Relaxed surfaces of AgSi2AlAs2P2 (P-4)

Miller indices refer to the conventional cell with roughly a = 5.6 Å, c = 10.8 Å. A slab's termination, or an adsorbate's site, needn't be the most stable one. Unless it was free, the lattice is the bulk crystal's, which may come from another functional.

A (102) slab (6 Ag, 6 Al, 12 As, 12 P and 12 Si atoms), relaxed in r2SCAN with the first 16 atoms held:
48
Lattice="5.5669 0 0 0 15.4939 0 0 0 24.3933" pbc="T T F"
Ag 2.783 1.467 11.071
As 1.298 3.531 11.19
Al 2.783 5.493 11.229
As 1.4 7.529 11.196
Si 2.783 13.24 11.229
Si 2.783 9.427 11.291
P 1.551 11.318 11.315
P 1.342 15.012 11.287
P 4.225 13.241 13.002
As 4.269 1.518 13.138
Si 0 15.053 13.102
Si 0 3.493 13.165
P 4.016 9.389 13.182
Al 0 11.24 13.165
As 4.167 5.394 13.263
Ag 0 7.519 13.322
As 1.571 11.57 6.646
As 0.916 7.733 7.059
P 1.347 3.31 7.465
P 1.433 15.211 7.468
Ag 2.237 5.614 7.578
Al 2.312 9.546 7.795
Si 2.338 13.224 7.955
Si 2.378 1.58 8.357
Ag 0.425 11.487 9.07
P 4.38 1.672 9.203
Si 0.021 3.619 9.208
As 4.222 5.543 9.196
Si 0.049 7.487 9.182
Al 5.53 15.099 9.325
As 4.237 9.466 9.391
P 4.058 13.207 9.38
As 1.367 3.52 15.138
P 1.623 7.349 15.135
Si 2.728 9.298 15.06
P 1.414 11.195 15.078
As 1.339 14.926 15.051
Al 2.824 1.524 15.21
Si 2.856 5.404 15.249
Ag 3.228 12.992 15.314
Al 5.145 7.318 16.227
Si 5.185 11.221 16.404
Si 5.041 14.878 16.542
Ag 4.925 3.276 16.755
P 4.065 9.358 16.873
P 3.981 5.542 17.116
As 3.798 1.074 17.401
As 4.437 12.954 17.693

A (102) slab (12 Ag, 12 Al, 24 As, 24 P and 24 Si atoms), relaxed in r2SCAN with the first 42 atoms held:
96
Lattice="5.5669 0 0 0 30.9879 0 0 0 26.0142" pbc="T T F"
Ag 2.783 1.467 11.071
Ag 2.783 16.961 11.071
As 1.298 3.531 11.19
Al 2.783 5.493 11.229
As 1.4 7.529 11.196
Si 2.783 13.24 11.229
As 1.298 19.025 11.19
Al 2.783 20.987 11.229
As 1.4 23.023 11.196
Si 2.783 28.734 11.229
Si 2.783 9.427 11.291
P 1.551 11.318 11.315
P 1.342 15.012 11.287
Si 2.783 24.921 11.291
P 1.551 26.812 11.315
P 1.342 30.506 11.287
P 4.225 13.241 13.002
P 4.225 28.735 13.002
As 4.269 1.518 13.138
Si 0 15.053 13.102
As 4.269 17.012 13.138
Si 0 30.547 13.102
Si 0 3.493 13.165
P 4.016 9.389 13.182
Al 0 11.24 13.165
Si 0 18.987 13.165
P 4.016 24.883 13.182
Al 0 26.734 13.165
As 4.167 5.394 13.263
Ag 0 7.519 13.322
As 4.167 20.888 13.263
Ag 0 23.013 13.322
Ag 2.783 12.961 14.943
Ag 2.783 28.455 14.943
Al 2.783 1.493 15.1
As 1.4 3.529 15.068
Si 2.783 9.24 15.1
As 1.298 15.024 15.061
Al 2.783 16.987 15.1
As 1.4 19.023 15.068
Si 2.783 24.734 15.1
As 1.298 30.518 15.061
As 1.548 11.595 6.641
As 1.543 27.028 6.652
As 0.951 7.73 7.077
As 1.283 22.963 7.302
P 1.36 3.296 7.469
P 1.434 15.242 7.463
P 1.43 30.686 7.465
Ag 2.246 5.599 7.575
P 1.591 18.991 7.656
Al 2.303 9.592 7.804
Si 2.347 13.258 7.929
Al 2.294 25.056 7.879
Si 2.323 28.694 7.952
Si 2.378 1.56 8.361
Si 2.38 17.098 8.388
Ag 0.422 11.497 9.073
As 4.081 21.014 9.08
Ag 0.424 26.982 9.082
P 4.384 1.659 9.202
Si 0.023 3.61 9.205
As 4.226 5.534 9.196
Si 0.047 7.497 9.187
P 4.406 17.171 9.188
Si 0.016 19.142 9.196
Si 0.014 22.903 9.212
Al 5.535 15.1 9.32
Al 5.526 30.578 9.32
As 4.235 9.472 9.389
P 4.051 13.217 9.363
As 4.278 24.958 9.394
P 4.047 28.69 9.37
P 1.34 11.001 15.069
P 1.644 22.813 15.132
P 1.352 26.532 15.097
Si 2.868 5.399 15.242
P 1.621 7.305 15.165
Si 2.871 20.89 15.236
Al 5.168 22.797 16.217
Al 5.177 7.241 16.35
Si 5.185 26.629 16.449
Si 4.994 14.816 16.524
Si 4.993 30.429 16.52
Ag 5 3.194 16.696
Ag 4.986 18.739 16.721
P 4.165 9.303 16.911
P 4.064 24.789 16.946
Si 0.162 10.98 16.991
P 4.004 5.413 17.113
P 4.054 20.985 17.077
As 4.274 12.828 17.332
As 3.787 16.584 17.31
As 3.716 1.089 17.352
As 4.222 28.44 17.405
Ag 2.174 10.214 18.125

A (001) slab (2 Ag, 2 Al, 4 As, 4 P and 4 Si atoms), relaxed in r2SCAN with the first 6 atoms held:
16
Lattice="5.5669 0 0 0 5.5669 0 0 0 23.7874" pbc="T T F"
P 1.551 1.342 11.082
P 4.016 4.225 11.082
Ag 0 2.783 12.282
Si 2.783 0 12.414
As 4.167 1.298 13.802
As 1.4 4.269 13.802
Ag 2.231 0.393 7.49
Si 0.496 2.153 7.497
P 4.179 1.519 8.484
P 1.3 3.954 8.542
Si 2.804 2.794 9.827
Al 5.56 5.542 9.818
Si 5.565 0 15.213
Al 2.784 2.783 15.262
As 0.841 1.842 16.593
As 4.722 3.729 16.595

A (110) slab (6 Ag, 6 Al, 12 As, 12 P and 12 Si atoms), relaxed in r2SCAN with the first 16 atoms held:
48
Lattice="7.8728 0 0 0 10.775 0 0 0 24.4659" pbc="T T F"
P 4.084 6.662 11.136
As 0.073 1.393 11.154
Si 1.968 2.78 11.214
Ag 5.905 2.913 11.214
Ag 1.968 7.862 11.214
Si 5.905 7.995 11.214
As 3.864 1.393 11.274
P 7.725 6.662 11.291
P 1.891 4.113 13.035
As 5.844 9.382 13.11
Al 0 0 13.182
Si 3.936 0 13.182
Si 0 5.388 13.182
Al 3.936 5.388 13.182
P 5.982 4.113 13.33
As 2.029 9.382 13.255
As 4.062 1.197 6.979
P 0.187 6.468 7.116
As 7.697 1.182 7.181
P 3.766 6.516 7.347
Ag 5.955 7.543 7.611
Ag 1.976 2.463 7.728
Si 5.802 2.348 7.847
Si 1.891 7.53 7.842
P 5.847 4.157 9.08
As 1.941 9.443 9.115
Si 0.003 0.025 9.206
Al 3.959 0.084 9.154
Al 0.027 5.437 9.203
Si 3.936 5.403 9.24
As 5.958 9.419 9.333
P 2.045 4.148 9.458
P 0.091 6.733 15.011
As 3.982 1.386 15.096
As 0.023 1.398 15.237
Si 5.936 2.743 15.163
P 3.926 6.751 15.163
Si 2 7.969 15.171
Ag 2.03 3.163 15.383
Ag 5.96 8.319 15.498
Si 3.758 4.951 16.502
Al 0.134 4.963 16.555
Si 7.64 10.219 16.563
Al 4.062 10.264 16.644
P 5.791 3.971 17.055
As 1.845 9.166 17.214
P 2.063 4.255 17.702
As 5.959 9.462 17.918

A (103) slab (8 Ag, 8 Al, 16 As, 16 P and 16 Si atoms), relaxed in r2SCAN with the first 22 atoms held:
64
Lattice="5.5669 0 0 0 19.8749 0 0 0 26.3267" pbc="T T F"
P 1.342 2.309 11.302
As 4.167 12.365 11.366
Ag 2.783 4.262 11.47
Ag 0 14.437 11.838
As 1.298 6.263 11.988
P 4.016 16.299 12.066
Al 2.783 8.18 12.409
Al 0 18.118 12.409
P 4.225 0.237 12.639
As 1.4 10.184 12.774
Si 0 1.995 13.091
Si 2.783 12.027 13.236
As 4.269 3.91 13.507
P 1.551 13.877 13.628
Si 0 5.842 13.918
Si 2.783 15.779 13.918
P 1.342 17.506 14.32
As 4.167 7.687 14.385
Ag 2.783 19.46 14.488
Ag 0 9.76 14.856
As 1.298 1.586 15.007
P 4.016 11.621 15.084
P 1.394 3.211 7.618
As 4.814 12.871 7.782
Si 1.972 1.061 7.851
P 1.279 6.746 8.246
As 4.314 16.97 8.292
Ag 0.235 19.227 8.61
Ag 2.285 8.93 8.715
Si 2.345 4.886 8.81
As 0.941 11.25 8.787
Si 5.334 14.943 8.799
P 3.906 0.971 9.032
Al 5.466 2.742 9.405
Al 2.862 12.694 9.356
P 4.351 4.833 9.67
As 1.747 14.827 9.839
Si 5.565 6.727 10.052
Si 2.934 16.814 10.18
As 4.205 8.661 10.395
P 1.538 18.544 10.58
Si 2.782 0.541 10.936
Si 0.014 10.565 10.886
Al 5.532 13.49 15.4
Al 2.802 3.466 15.473
P 4.247 15.464 15.666
As 1.364 5.45 15.866
Si 0.188 17.096 16.212
Si 2.819 7.325 16.348
As 4.496 19.058 16.477
P 1.581 9.23 16.602
Si 0.049 1.196 16.941
Si 2.647 11.195 16.915
P 1.257 12.973 17.351
Ag 4.996 5.072 17.54
As 3.818 2.662 17.593
Al 5.098 9.047 17.694
Ag 3.052 14.696 17.684
Al 2.484 18.842 17.751
P 3.898 7.138 18.237
As 1.379 16.736 18.174
Si 4.816 13.016 18.391
As 1.888 1.231 18.548
P 4.023 10.929 18.657

A (110) slab (12 Ag, 12 Al, 24 As, 24 P and 24 Si atoms), relaxed in r2SCAN with the first 48 atoms held:
96
Lattice="7.8728 0 0 0 21.5501 0 0 0 26.3642" pbc="T T F"
P 4.084 6.662 11.136
P 4.084 17.437 11.136
As 0.073 1.393 11.154
Si 1.968 2.78 11.214
Ag 5.905 2.913 11.214
Ag 1.968 7.862 11.214
Si 5.905 7.995 11.214
As 0.073 12.168 11.154
Si 1.968 13.555 11.214
Ag 5.905 13.688 11.214
Ag 1.968 18.637 11.214
Si 5.905 18.77 11.214
As 3.864 1.393 11.274
P 7.725 6.662 11.291
As 3.864 12.168 11.274
P 7.725 17.437 11.291
P 1.891 4.113 13.035
P 1.891 14.888 13.035
As 5.844 9.382 13.11
As 5.844 20.157 13.11
Al 0 0 13.182
Si 3.936 0 13.182
Si 0 5.388 13.182
Al 3.936 5.388 13.182
Al 0 10.775 13.182
Si 3.936 10.775 13.182
Si 0 16.163 13.182
Al 3.936 16.163 13.182
P 5.982 4.113 13.33
As 2.029 9.382 13.255
P 5.982 14.888 13.33
As 2.029 20.157 13.255
As 4.009 1.393 15.09
P 0.147 6.662 15.073
As 4.009 12.168 15.09
P 0.147 17.437 15.073
As 7.8 1.393 15.211
Si 5.905 2.78 15.15
Ag 1.968 2.913 15.15
P 3.789 6.662 15.228
Ag 5.905 7.862 15.15
Si 1.968 7.995 15.15
As 7.8 12.168 15.211
Si 5.905 13.555 15.15
Ag 1.968 13.688 15.15
P 3.789 17.437 15.228
Ag 5.905 18.637 15.15
Si 1.968 18.77 15.15
As 4.134 1.056 7.129
P 0.16 6.475 7.133
As 7.632 1.086 7.289
P 3.722 6.562 7.379
Ag 5.924 7.535 7.625
Ag 1.977 2.376 7.673
Si 1.843 7.542 7.893
Si 5.796 2.315 8.004
P 5.877 14.742 8.748
As 1.895 19.997 8.935
As 1.677 9.552 8.973
Si 7.682 11.145 8.958
P 5.826 4.192 9.104
Al 0.026 5.423 9.217
As 5.979 19.971 9.209
Si 3.902 5.402 9.25
As 5.969 9.437 9.327
P 2.16 14.705 9.309
Si 0.057 21.384 9.311
Al 3.885 21.379 9.3
P 2.038 4.096 9.408
Al 3.761 10.292 9.757
Al 7.769 15.621 9.805
Si 4.239 15.611 9.868
Si 3.633 4.836 16.496
Al 0.104 4.846 16.559
Al 4.112 21.067 16.608
P 5.835 14.871 16.956
As 1.904 20.212 17.037
P 5.713 3.93 17.056
Al 3.988 10.604 17.064
Si 7.816 10.609 17.053
Si 3.971 16.177 17.114
Al 7.847 16.198 17.148
As 1.894 9.196 17.155
P 2.046 14.967 17.26
Si 0.191 0.37 17.406
As 5.978 9.222 17.429
As 6.196 20.327 17.392
P 1.996 3.967 17.616
Si 2.077 13.09 18.36
Si 6.029 18.317 18.471
Ag 5.895 13.151 18.691
Ag 1.949 18.31 18.74
P 4.151 17.337 18.985
As 0.241 11.861 19.075
As 3.739 11.831 19.235
P 7.713 17.25 19.232
